Relaxed surfaces of PdSnTe (R3)

Miller indices refer to the conventional cell with roughly a = 9.3 Å, c = 11.4 Å. A slab's termination, or an adsorbate's site, needn't be the most stable one. Unless it was free, the lattice is the bulk crystal's, which may come from another functional.

A (10-11) slab (8 Pd, 8 Sn and 8 Te atoms), relaxed in r2SCAN with the first 12 atoms held:
24
Lattice="6.569 0 0 -0.0247 6.5689 0 0 0 25.7891" pbc="T T F"
Sn 2.383 2.392 10.394
Sn 0.777 5.713 10.409
Pd 6.544 3.26 11.22
Pd 3.19 6.556 11.265
Te 5.697 0.824 12.08
Te 4.048 4.063 12.072
Sn 2.391 0.786 13.716
Te 0.802 4.065 13.709
Pd 6.501 6.526 14.544
Pd 3.235 3.202 14.562
Sn 5.686 2.388 15.37
Te 4.038 5.688 15.401
Te 0.959 4.42 7.092
Sn 2.286 1.267 7.428
Pd 0.033 0.162 8.073
Pd 3.317 3.54 8.143
Sn 5.819 2.664 8.71
Te 4.118 5.965 8.654
Sn 0.782 5.954 17.035
Sn 2.441 2.599 17.075
Pd 3.33 0.146 17.689
Pd 6.519 3.481 17.657
Te 5.695 1.147 18.638
Te 4.15 4.365 18.665

A (0001) slab (24 Pd, 24 Sn and 24 Te atoms), relaxed in r2SCAN with the first 30 atoms held:
72
Lattice="9.3073 0 0 0 16.1208 0 0 0 25.615" pbc="T T F"
Te 3.5 0.636 10.918
Te 7.007 2.713 10.918
Te 3.455 4.711 10.918
Te 8.154 8.696 10.918
Te 2.353 10.773 10.918
Te 8.108 12.772 10.918
Te 0 5.374 11.835
Te 4.654 13.434 11.835
Pd 0.032 2.658 12.313
Pd 4.654 2.687 12.322
Pd 6.94 6.704 12.313
Pd 2.335 6.759 12.313
Pd 0 10.747 12.322
Pd 4.686 10.719 12.313
Pd 2.286 14.764 12.313
Pd 6.989 14.819 12.313
Sn 0 0 12.718
Sn 4.654 8.06 12.718
Sn 5.825 0.695 13.721
Sn 2.343 2.668 13.721
Sn 5.793 4.697 13.721
Sn 1.172 8.756 13.721
Sn 6.997 10.728 13.721
Sn 1.139 12.758 13.721
Te 8.154 3.323 14.697
Te 2.353 5.4 14.697
Te 8.108 7.398 14.697
Te 3.5 11.383 14.697
Te 7.007 13.46 14.697
Te 3.455 15.459 14.697
Te 9.264 2.713 7.409
Te 2.275 6.69 7.421
Te 2.518 14.784 7.461
Te 4.705 2.624 7.916
Te 0.031 10.786 7.876
Pd 0.159 0.209 8.597
Pd 6.985 3.965 8.588
Pd 2.101 4.107 8.632
Pd 4.449 7.9 8.617
Pd 0.193 8.13 8.666
Pd 7.032 11.855 8.702
Pd 2.246 12.369 8.749
Pd 4.695 16.061 8.652
Sn 9.102 5.516 8.979
Sn 4.819 13.359 8.959
Sn 7.086 16.105 9.822
Sn 5.839 6.024 9.89
Sn 5.703 9.907 9.856
Sn 1.024 14.329 10.039
Sn 1.223 2.11 10.073
Sn 2.354 8.079 10.109
Te 9.246 16.079 15.736
Te 4.759 8.069 15.818
Pd 9.293 5.37 16.008
Pd 2.401 9.314 16.039
Pd 7.06 9.515 16.027
Pd 2.279 1.338 16.093
Pd 0.008 13.412 16.115
Pd 4.672 13.442 16.068
Pd 6.919 1.37 16.193
Sn 4.594 2.595 16.212
Pd 4.636 5.246 16.202
Sn 0.14 10.742 16.21
Sn 1.556 7.098 17.245
Sn 6.708 11.909 17.22
Sn 1.078 3.335 17.338
Sn 7.037 5.028 17.347
Sn 2.357 13.768 17.317
Sn 5.719 15.472 17.542
Te 3.056 0.306 18.515
Te 7.812 2.499 18.587
Te 3.195 5.063 18.596

A (11-23) slab (16 Pd, 16 Sn and 16 Te atoms), relaxed in r2SCAN with the first 20 atoms held:
48
Lattice="6.569 0 0 0.0247 14.7107 0 0 0 24.9268" pbc="T T F"
Sn 5.711 3.308 11.161
Te 4.073 7.008 11.174
Te 4.087 10.643 11.19
Te 5.722 14.376 11.218
Pd 3.26 4.396 11.525
Pd 6.551 11.786 11.552
Sn 2.383 1.876 11.86
Te 0.827 5.547 11.913
Sn 0.802 9.235 11.9
Sn 2.415 12.898 11.92
Pd 6.544 1.529 13.007
Pd 3.214 8.85 13.038
Te 4.048 1.13 14.108
Te 4.062 4.765 14.123
Sn 5.711 12.142 14.095
Te 5.697 8.498 14.152
Pd 6.526 5.908 14.486
Pd 3.26 13.229 14.459
Sn 0.777 3.358 14.833
Sn 2.383 10.709 14.793
Pd 3.46 5.929 7.555
Te 3.257 12.957 7.938
Te 6.046 5.672 7.984
Te 4.368 1.733 8.08
Pd 5.644 13.855 8.545
Sn 5.237 9.2 8.629
Pd 0.071 3.154 8.661
Pd 2.898 10.421 8.725
Te 0.425 11.557 8.831
Sn 1.067 0.747 9.006
Sn 2.584 3.982 9.003
Sn 2.291 7.805 8.967
Pd 3.29 0.013 10.122
Pd 6.516 7.405 10.106
Sn 2.382 7.052 14.712
Te 0.831 14.384 14.797
Pd 3.163 3.03 15.935
Pd 6.544 10.366 15.917
Sn 5.706 6.531 16.956
Pd 6.14 0.108 17.142
Te 5.562 2.783 17.236
Sn 1.893 5.153 17.155
Pd 3.256 7.484 17.19
Te 4.125 10.063 17.152
Te 3.774 13.487 17.205
Sn 2.006 1.133 17.32
Sn 0.399 12.348 17.584
Te 0.959 8.646 17.814

A (11-20) slab (24 Pd, 24 Sn and 24 Te atoms), relaxed in r2SCAN with the first 28 atoms held:
72
Lattice="9.2725 0 0 0.0699 13.1377 0 0 0 28.2863" pbc="T T F"
Te 0.038 2.457 11.839
Te 6.984 5.705 11.794
Te 0.073 9.026 11.839
Te 7.019 12.274 11.794
Te 3.516 0.828 12.941
Te 3.551 7.397 12.941
Pd 2.361 3.317 12.958
Pd 6.966 3.272 13.007
Sn 1.173 5.737 12.951
Pd 7.001 9.841 13.007
Pd 2.396 9.886 12.958
Sn 1.208 12.305 12.951
Sn 4.666 4.129 14.122
Sn 4.701 10.698 14.122
Sn 6.95 0.821 14.155
Sn 6.985 7.39 14.155
Te 1.169 2.465 15.294
Sn 8.082 4.143 15.294
Pd 9.293 6.545 15.262
Pd 4.68 6.562 15.294
Te 1.204 9.034 15.294
Sn 8.117 10.712 15.294
Pd 4.715 13.131 15.294
Pd 9.327 13.113 15.262
Te 2.348 5.705 16.447
Te 2.383 12.274 16.447
Te 4.674 2.457 16.493
Te 4.709 9.026 16.493
Te 4.737 3.47 6.973
Te 3.392 11.987 7.065
Te 8.153 0.7 8.034
Te 8.235 7.303 8.079
Pd 7.067 3.143 8.446
Pd 2.529 3.181 8.451
Pd 7.18 9.713 8.525
Pd 2.54 9.883 8.509
Sn 5.963 5.528 8.575
Sn 5.96 12.078 8.561
Sn 2.406 0.631 9.314
Sn 0.153 3.994 9.396
Sn 0.19 10.703 9.384
Sn 2.296 7.498 9.654
Pd 0.094 13.105 10.54
Pd 4.612 6.535 10.625
Pd 9.304 6.494 10.569
Te 5.774 8.996 10.572
Pd 4.666 0.005 10.681
Te 5.814 2.457 10.661
Sn 3.436 4.135 10.682
Sn 3.522 10.788 10.756
Sn 5.936 5.668 17.447
Pd 2.322 3.294 17.614
Pd 2.4 9.867 17.562
Sn 5.9 12.328 17.572
Te 8.235 0.783 17.729
Pd 6.927 9.851 17.682
Pd 6.977 3.252 17.775
Te 8.369 7.207 17.803
Sn 9.29 10.476 18.576
Sn 0.046 4.316 18.659
Sn 2.765 7.493 18.73
Sn 2.308 0.926 18.838
Sn 3.711 4.337 19.61
Pd 4.63 0.132 19.732
Pd 4.998 6.667 19.687
Sn 3.603 10.883 19.715
Pd 0.244 12.758 19.776
Pd 0.606 8.277 19.886
Te 5.856 2.431 20.216
Te 5.9 9.157 20.217
Te 1.225 5.748 20.949
Te 1.139 10.68 21.345
